Relaxed structures: P63/mmc Re(10-10) on P21/c SrNb2O6(101)

6 cells of Re(10-10) on 1 of SrNb2O6(101), with [1-210] along [010]; the film is strained by +1.5% and +0.9% in the plane and −0.6% along its normal. The learned potential PET-MAD placed the film on the substrate, for up to three pairs of terminations. DFT then relaxed up to 6 Å on each side of the interface, with the rest of the substrate held and the rest of the film rigid, and the same atoms of each slab alone.

The interface (24 Nb, 72 O, 60 Re and 12 Sr atoms), relaxed in r2SCAN+rVV10:
168
Lattice="5.5864 0 0 0 13.4617 0 0 0 43.2" pbc="T T F"
O 3.034 0.455 6.528
O 4.657 6.915 6.95
O 0.658 4.103 7.371
O 3.691 10.935 7.468
O 1.752 8.815 7.56
Nb 2.613 1.32 7.968
O 3.663 2.916 8.027
Sr 2.811 5.279 7.95
Nb 0.166 7.807 8.035
O 0.697 1.449 8.214
Sr 5.271 12.523 8.461
Nb 2.904 9.946 8.695
Nb 5.558 3.25 8.764
O 4.668 8.914 9.038
O 0.957 6.524 9.096
O 3.136 0.128 9.286
O 1.516 11.08 9.396
O 4.479 4.789 9.702
O 1.304 3.925 9.965
O 3.954 11.172 10.193
O 2.469 8.633 10.482
O 4.81 2.101 10.581
O 0.781 13.227 10.802
Nb 0.229 5.597 10.873
Nb 2.584 12.289 10.9
Sr 0.175 9.726 11.229
O 4.845 7.161 11.322
O 2.072 6.016 11.51
Sr 3.04 3.604 11.681
Nb 5.392 0.97 11.909
Nb 2.94 7.653 11.98
O 3.576 13.447 11.999
O 1.998 11.125 12.242
O 5.401 4.557 12.349
O 1.228 2.045 12.611
O 4.015 9.247 12.936
O 1.571 8.473 13.039
O 4.359 2.213 13.363
O 0.185 13.163 13.625
O 3.589 6.595 13.733
Nb 0.193 3.32 14.028
O 2.009 4.271 13.994
Nb 2.64 10.111 13.967
Sr 2.595 0.672 14.316
O 3.548 11.686 14.495
O 0.755 10.549 14.621
Sr 5.388 8.102 14.8
O 4.802 4.503 15.122
Nb 2.986 5.454 15.088
Nb 5.433 12.124 15.149
O 0.795 2.179 15.383
O 2.978 9.072 15.491
O 1.566 6.56 15.753
O 4.364 0.301 16.078
O 1.222 12.988 16.18
O 4.021 6.729 16.505
O 2.608 4.217 16.767
O 4.791 11.11 16.875
Nb 0.153 1.165 17.109
O 0.784 8.787 17.136
Nb 2.6 7.836 17.17
Sr 0.198 5.188 17.458
O 4.831 2.741 17.637
O 2.038 1.603 17.763
Sr 2.991 12.617 17.942
Nb 5.394 9.97 18.23
Nb 2.946 3.179 18.291
O 3.577 9.018 18.264
O 1.998 6.695 18.525
O 5.401 0.127 18.633
O 1.228 11.076 18.895
O 4.015 4.817 19.22
O 1.571 4.043 19.322
O 4.359 11.245 19.647
O 0.168 8.738 19.925
O 3.553 2.147 19.995
Nb 2.629 5.669 20.247
Nb 0.215 12.37 20.264
O 2.013 13.285 20.258
Sr 2.577 9.696 20.553
O 3.544 7.255 20.828
O 0.738 6.134 20.933
Sr 5.326 3.616 21.01
O 4.802 0.072 21.349
Nb 2.989 0.995 21.407
Nb 5.412 7.688 21.457
O 0.889 11.309 21.721
O 2.955 4.675 21.785
O 1.498 2.124 21.965
O 4.298 9.4 22.333
O 1.192 8.669 22.46
O 3.949 2.316 22.717
O 2.654 13.376 23.122
O 4.846 6.797 23.272
Nb 0.082 10.281 23.266
Nb 2.397 3.34 23.387
O 0.552 4.108 23.386
Sr 0.164 0.756 23.551
O 4.759 11.867 23.857
Sr 2.896 8.115 24.138
Nb 4.872 5.215 24.3
O 3 4.838 24.572
O 2.163 10.578 24.574
Nb 2.995 12.299 24.726
O 2.183 2.228 24.822
O 5.329 9.386 24.873
O 1.304 13.318 25.568
O 1.387 6.757 25.661
Re 2.717 1.156 26.541
Re 2.779 5.605 26.631
Re 5.528 5.646 26.667
Re 2.606 10.057 26.719
Re 5.42 10.128 26.684
Re 5.42 1.105 26.75
Re 4.134 3.333 27.397
Re 1.276 3.39 27.4
Re 1.322 7.864 27.412
Re 4.069 7.914 27.45
Re 4.083 12.323 27.356
Re 1.275 12.359 27.44
Re 1.324 1.159 28.934
Re 4.096 5.616 28.937
Re 4.08 1.119 28.989
Re 1.334 5.599 28.994
Re 1.279 10.106 28.971
Re 4.076 10.128 28.993
Re 2.717 3.365 29.714
Re 5.486 3.37 29.709
Re 2.696 7.866 29.721
Re 5.495 7.863 29.728
Re 2.705 12.345 29.724
Re 5.487 12.371 29.732
Re 2.687 1.148 31.34
Re 5.491 1.133 31.324
Re 2.694 5.623 31.321
Re 5.49 5.634 31.329
Re 2.686 10.116 31.335
Re 5.479 10.118 31.336
Re 1.293 3.382 32.101
Re 4.087 3.382 32.101
Re 1.293 7.869 32.101
Re 4.087 7.869 32.101
Re 1.293 12.357 32.101
Re 4.087 12.357 32.101
Re 1.294 1.136 33.702
Re 4.088 1.136 33.702
Re 1.294 5.624 33.702
Re 4.088 5.624 33.702
Re 1.294 10.111 33.702
Re 4.088 10.111 33.702
Re 2.69 3.378 34.499
Re 5.483 3.378 34.499
Re 2.69 7.865 34.499
Re 5.483 7.865 34.499
Re 2.69 12.352 34.499
Re 5.483 12.352 34.499
Re 2.689 1.136 36.074
Re 5.482 1.136 36.074
Re 2.689 5.623 36.074
Re 5.482 5.623 36.074
Re 2.689 10.111 36.074
Re 5.482 10.111 36.074
Re 1.294 3.378 36.691
Re 4.087 3.378 36.691
Re 1.294 7.865 36.691
Re 4.087 7.865 36.691
Re 1.294 12.352 36.691
Re 4.087 12.352 36.691

The slab of P21/c SrNb2O6(101) alone (24 Nb, 72 O and 12 Sr atoms), relaxed in r2SCAN+rVV10:
108
Lattice="5.5864 0 0 0 13.4617 0 0 0 33.6" pbc="T T F"
O 3.034 0.455 7.189
O 4.657 6.915 7.611
O 0.658 4.103 8.032
O 3.691 10.935 8.129
O 1.752 8.815 8.221
Nb 2.613 1.32 8.629
Sr 2.811 5.279 8.611
O 3.663 2.916 8.688
Nb 0.166 7.807 8.696
O 0.697 1.449 8.875
Sr 5.271 12.523 9.122
Nb 5.558 3.25 9.425
Nb 2.904 9.946 9.356
O 4.668 8.914 9.699
O 0.957 6.524 9.757
O 3.136 0.128 9.947
O 1.516 11.08 10.057
O 4.479 4.789 10.363
O 1.304 3.925 10.626
O 3.954 11.172 10.854
O 2.469 8.633 11.143
O 4.81 2.101 11.242
Nb 0.229 5.597 11.534
O 0.781 13.227 11.463
Nb 2.584 12.289 11.561
Sr 0.175 9.726 11.89
O 4.845 7.161 11.983
O 2.072 6.016 12.171
Sr 3.04 3.604 12.342
Nb 5.392 0.97 12.57
Nb 2.94 7.653 12.641
O 3.576 13.447 12.659
O 1.998 11.125 12.902
O 5.401 4.557 13.01
O 1.228 2.045 13.272
O 4.015 9.247 13.597
O 1.571 8.473 13.7
O 4.359 2.213 14.024
O 0.185 13.163 14.286
O 3.589 6.595 14.394
Nb 2.64 10.111 14.628
Nb 0.193 3.32 14.689
O 2.009 4.271 14.655
Sr 2.595 0.672 14.977
O 3.548 11.686 15.156
O 0.755 10.549 15.282
Sr 5.388 8.102 15.461
Nb 2.986 5.454 15.749
O 4.802 4.503 15.783
Nb 5.433 12.124 15.81
O 0.795 2.179 16.044
O 2.978 9.072 16.152
O 1.566 6.56 16.414
O 4.364 0.301 16.739
O 1.222 12.988 16.841
O 4.021 6.729 17.166
O 2.608 4.217 17.428
O 4.791 11.11 17.536
Nb 0.153 1.165 17.77
Nb 2.6 7.836 17.831
O 0.784 8.787 17.797
Sr 0.198 5.188 18.119
O 4.831 2.741 18.298
O 2.038 1.603 18.424
Sr 2.991 12.617 18.603
O 3.577 9.018 18.925
Nb 5.394 9.97 18.891
Nb 2.946 3.179 18.952
O 1.998 6.695 19.186
O 5.401 0.127 19.294
O 1.228 11.076 19.556
O 4.015 4.817 19.881
O 1.571 4.043 19.983
O 4.359 11.245 20.308
O 0.212 8.728 20.564
O 3.585 2.154 20.68
Nb 2.642 5.644 20.936
O 2.015 13.299 20.934
Nb 0.203 12.321 21.008
Sr 2.557 9.692 21.243
O 3.525 7.272 21.404
O 0.741 6.125 21.596
Sr 5.403 3.577 21.69
Nb 3.002 1.004 22.031
Nb 5.369 7.699 22.046
O 4.805 0.059 22.11
O 0.785 11.193 22.342
O 3.099 4.665 22.441
O 1.621 2.119 22.728
O 4.301 9.356 22.953
O 1.128 8.504 23.21
O 4.063 2.214 23.521
O 2.46 13.174 23.655
O 4.649 6.761 23.81
O 0.903 4.371 23.89
Nb 2.674 3.354 24.23
Nb 0.051 10.048 24.155
Sr 0.31 0.775 24.454
O 4.909 11.847 24.682
Nb 5.422 5.487 24.898
O 1.935 10.37 24.894
Sr 2.793 8.008 24.97
Nb 2.993 11.966 24.962
O 3.814 4.5 25.351
O 1.886 2.362 25.453
O 4.929 9.204 25.546
O 0.937 6.382 25.97
O 2.602 12.814 26.413

The strained slab of P63/mmc Re(10-10) alone (60 Re atoms), relaxed in r2SCAN+rVV10:
60
Lattice="5.5864 0 0 0 13.4617 0 0 0 23.04" pbc="T T F"
Re 2.671 1.073 6.542
Re 5.464 1.073 6.542
Re 2.671 5.561 6.542
Re 5.464 5.561 6.542
Re 2.671 10.048 6.542
Re 5.464 10.048 6.542
Re 1.273 3.317 7.178
Re 4.066 3.317 7.178
Re 1.273 7.805 7.178
Re 4.066 7.805 7.178
Re 1.273 12.292 7.178
Re 4.066 12.292 7.178
Re 1.274 1.073 8.77
Re 4.067 1.073 8.77
Re 1.274 5.56 8.77
Re 4.067 5.56 8.77
Re 1.274 10.048 8.77
Re 4.067 10.048 8.77
Re 2.67 3.317 9.516
Re 5.463 3.317 9.516
Re 2.67 7.804 9.516
Re 5.463 7.805 9.516
Re 2.67 12.292 9.516
Re 5.463 12.292 9.516
Re 2.67 1.074 11.137
Re 5.463 1.074 11.137
Re 2.67 5.561 11.137
Re 5.463 5.561 11.137
Re 2.67 10.048 11.137
Re 5.463 10.048 11.137
Re 1.273 3.318 11.899
Re 4.067 3.318 11.899
Re 1.273 7.805 11.899
Re 4.067 7.805 11.899
Re 1.273 12.292 11.899
Re 4.067 12.292 11.899
Re 1.274 1.072 13.5
Re 4.068 1.072 13.5
Re 1.274 5.559 13.5
Re 4.068 5.559 13.5
Re 1.274 10.046 13.5
Re 4.068 10.046 13.5
Re 2.67 3.313 14.297
Re 5.463 3.313 14.297
Re 2.67 7.801 14.297
Re 5.463 7.801 14.297
Re 2.67 12.288 14.297
Re 5.463 12.288 14.297
Re 2.669 1.072 15.872
Re 5.462 1.072 15.872
Re 2.669 5.559 15.872
Re 5.462 5.559 15.872
Re 2.669 10.046 15.872
Re 5.462 10.046 15.872
Re 1.274 3.314 16.489
Re 4.067 3.314 16.489
Re 1.274 7.801 16.489
Re 4.067 7.801 16.489
Re 1.274 12.288 16.489
Re 4.067 12.288 16.489
